Relaxed structures: MnRhPt6

In MnRhPt6, every Rh atom was replaced by Cu, Ru or Ir. Each began in the structure of MnRhPt6, and the atoms and the lattice relaxed within its symmetry.

MnCuPt6 (I4/mmm), spin-polarized, relaxed in PBEsol:
{"group": "I4/mmm", "cell": {"a": 5.475, "c": 7.659}, "sites": [["Cu", "2b", 0, 0, 0.5], ["Mn", "2a", 0, 0, 0], ["Pt", "4c", 0, 0.5, 0], ["Pt", "8f", 0.25, 0.25, 0.25]]}
